Relaxed crystal structures

Mg2FeTa2O8 (C2/c), relaxed in r2SCAN+U:
{"group": "C2/c", "cell": {"a": 19.074, "b": 5.981, "c": 5.135, "beta": 89.38}, "sites": [["Mg", "8f", 0.2283, 0.1414, 0.2539], ["Fe", "4e", 0, 0.1509, 0.25], ["Ta", "8f", 0.1169, 0.3349, 0.7601], ["O", "8f", 0.0599, 0.1278, 0.9189], ["O", "8f", 0.0726, 0.3921, 0.4269], ["O", "8f", 0.1874, 0.3968, 0.0469], ["O", "8f", 0.1914, 0.1459, 0.6199]]}

AgFeMo2O8 (C2/c), relaxed in r2SCAN+U:
{"group": "C2/c", "cell": {"a": 9.908, "b": 5.228, "c": 13.75, "beta": 90.04}, "sites": [["Ag", "4e", 0, 0.9229, 0.25], ["Fe", "4a", 0, 0, 0], ["Mo", "8f", 0.3243, 0.9627, 0.1175], ["O", "8f", 0.156, 0.8872, 0.0791], ["O", "8f", 0.4277, 0.6781, 0.1194], ["O", "8f", 0.3965, 0.1832, 0.0358], ["O", "8f", 0.3252, 0.1064, 0.2306]]}

AgFeW2O8 (P2/c), relaxed in r2SCAN+U:
{"group": "P2/c", "cell": {"a": 10.092, "b": 5.76, "c": 4.961, "beta": 89.84}, "sites": [["Ag", "2e", 0, 0.1947, 0.25], ["Fe", "2f", 0.5, 0.1687, 0.25], ["W", "4g", 0.2676, 0.3174, 0.7549], ["O", "4g", 0.1528, 0.1221, 0.8809], ["O", "4g", 0.1767, 0.4097, 0.4449], ["O", "4g", 0.377, 0.3777, 0.071], ["O", "4g", 0.3927, 0.1241, 0.5908]]}

CuFeMo2O8 (C2/c), relaxed in r2SCAN+U:
{"group": "C2/c", "cell": {"a": 10.06, "b": 5.026, "c": 13.452, "beta": 98.66}, "sites": [["Cu", "4e", 0, 0.923, 0.25], ["Fe", "4a", 0, 0, 0], ["Mo", "8f", 0.3418, 0.9548, 0.1129], ["O", "8f", 0.1709, 0.8601, 0.0727], ["O", "8f", 0.4501, 0.6611, 0.132], ["O", "8f", 0.399, 0.1695, 0.0252], ["O", "8f", 0.3559, 0.1402, 0.2232]]}

CuFeMo2O8 (C2/c), relaxed in HSE06:
{"group": "C2/c", "cell": {"a": 10.003, "b": 5.066, "c": 13.753, "beta": 98.55}, "sites": [["Cu", "4e", 0, 0.937, 0.25], ["Fe", "4a", 0, 0, 0], ["Mo", "8f", 0.3433, 0.9586, 0.1127], ["O", "8f", 0.1721, 0.8715, 0.0721], ["O", "8f", 0.4491, 0.6666, 0.1267], ["O", "8f", 0.4024, 0.1743, 0.0295], ["O", "8f", 0.3553, 0.1282, 0.2213]]}

FeIr(BO3)2 (R-3), relaxed in r2SCAN+U:
{"group": "R-3", "cell": {"a": 4.669, "c": 14.522}, "sites": [["Fe", "3a", 0, 0, 0], ["Ir", "3b", 0, 0, 0.5], ["B", "6c", 0, 0, 0.2489], ["O", "18f", 0.2964, 0.0035, 0.25]]}

FeIrTa2O8 (Cmm2), relaxed in r2SCAN+U:
{"group": "Cmm2", "cell": {"a": 6.653, "b": 6.654, "c": 12.265}, "sites": [["Fe", "2a", 0, 0, 0], ["Fe", "2b", 0, 0.5, 0.122], ["Ir", "2a", 0, 0, 0.5018], ["Ir", "2b", 0, 0.5, 0.6194], ["Ta", "2a", 0, 0, 0.2398], ["Ta", "2a", 0, 0, 0.7465], ["Ta", "2b", 0, 0.5, 0.3771], ["Ta", "2b", 0, 0.5, 0.8808], ["O", "4d", 0.1982, 0, 0.3744], ["O", "4d", 0.202, 0, 0.6255], ["O", "4d", 0.2048, 0, 0.8602], ["O", "4d", 0.207, 0, 0.1357], ["O", "4e", 0, 0.297, 0.4947], ["O", "4e", 0, 0.3007, 0.2567], ["O", "4e", 0, 0.3008, 0.7467], ["O", "4e", 0, 0.3049, 0.9939]]}

FeIrTa2O8 (Imm2), relaxed in r2SCAN+U:
{"group": "Imm2", "cell": {"a": 6.656, "b": 6.702, "c": 6.059}, "sites": [["Fe", "2a", 0, 0, 0], ["Ta", "2a", 0, 0, 0.5055], ["Ir", "2b", 0, 0.5, 0.2412], ["Ta", "2b", 0, 0.5, 0.7636], ["O", "4d", 0, 0.294, 0.9869], ["O", "4d", 0, 0.3044, 0.5028], ["O", "4c", 0.1972, 0, 0.7359], ["O", "4c", 0.1986, 0, 0.2541]]}
